Relaxed surfaces of TaSc2Ti6N9 (P-31m)

Miller indices refer to the conventional cell with roughly a = 5.3 Å, c = 7.5 Å. A slab's termination, or an adsorbate's site, needn't be the most stable one. Unless it was free, the lattice is the bulk crystal's, which may come from another functional.

A (11-22) slab (45 N, 10 Sc, 5 Ta and 30 Ti atoms), relaxed in r2SCAN:
90
Lattice="9.1138 0 0 0 9.1369 0 0 0 23.5873" pbc="T T F"
N 0.078 0 7.414
Sc 7.578 1.522 7.439
N 0.011 3.101 7.419
N 0.011 6.036 7.419
Sc 7.578 7.615 7.439
N 3.041 0 7.509
N 5.989 0 7.482
N 3.042 3.05 7.454
N 6.031 3.081 7.454
N 3.042 6.087 7.454
N 6.031 6.056 7.454
Ti 1.576 1.525 7.607
Ti 1.589 4.568 7.639
Ta 7.553 4.568 7.629
Ti 1.576 7.612 7.607
Ti 4.528 1.553 7.662
Ti 4.494 4.568 7.668
Ti 4.528 7.583 7.662
Ta 9.1 0 9.601
N 1.567 1.504 9.608
N 4.559 1.518 9.647
N 7.55 1.506 9.631
Ti 3.06 3.026 9.636
Sc 9.107 3.018 9.648
N 1.567 4.568 9.64
N 7.54 4.568 9.645
Ti 3.06 6.111 9.636
Sc 9.107 6.119 9.648
N 1.567 7.633 9.608
N 4.559 7.619 9.647
N 7.55 7.631 9.631
Ti 3.077 0 9.661
Ti 6.069 0 9.663
Ti 6.063 3.004 9.662
N 4.567 4.568 9.668
Ti 6.063 6.133 9.662
Ti 4.595 1.544 11.734
Ti 4.595 7.593 11.734
N 3.123 0 11.791
N 6.084 0 11.794
N 9.044 0 11.797
Sc 1.527 1.515 11.794
N 6.084 3.035 11.794
N 3.09 3.066 11.77
N 9.078 3.066 11.817
Ta 1.527 4.568 11.794
Ti 4.613 4.568 11.795
Ti 7.554 4.568 11.792
N 3.09 6.071 11.77
N 6.084 6.102 11.794
N 9.078 6.071 11.817
Sc 1.527 7.622 11.794
Ti 7.573 1.544 11.853
Ti 7.573 7.593 11.853
Ti 6.099 0 13.924
Ti 9.09 0 13.926
N 7.608 1.518 13.94
Sc 3.06 3.018 13.939
Ti 6.104 3.004 13.925
N 1.486 4.568 13.947
N 4.627 4.568 13.943
N 7.6 4.568 13.919
Sc 3.06 6.119 13.939
Ti 6.104 6.133 13.925
N 7.608 7.619 13.94
Ta 3.067 0 13.986
N 1.487 1.504 13.979
N 4.617 1.506 13.957
Ti 9.107 3.026 13.951
Ti 9.107 6.111 13.951
N 1.487 7.633 13.979
N 4.617 7.631 13.957
Ti 7.639 1.553 15.925
Ti 1.464 4.568 15.948
Ti 7.674 4.568 15.919
Ti 7.639 7.583 15.925
Ti 1.478 1.525 15.98
Ta 4.614 4.568 15.958
Ti 1.478 7.612 15.98
N 0.012 0 16.079
N 6.179 0 16.106
Sc 4.59 1.522 16.149
N 0.011 3.05 16.133
N 6.136 3.081 16.133
N 0.011 6.087 16.133
N 6.136 6.056 16.133
Sc 4.59 7.615 16.149
N 2.975 0 16.174
N 3.043 3.101 16.168
N 3.043 6.036 16.168
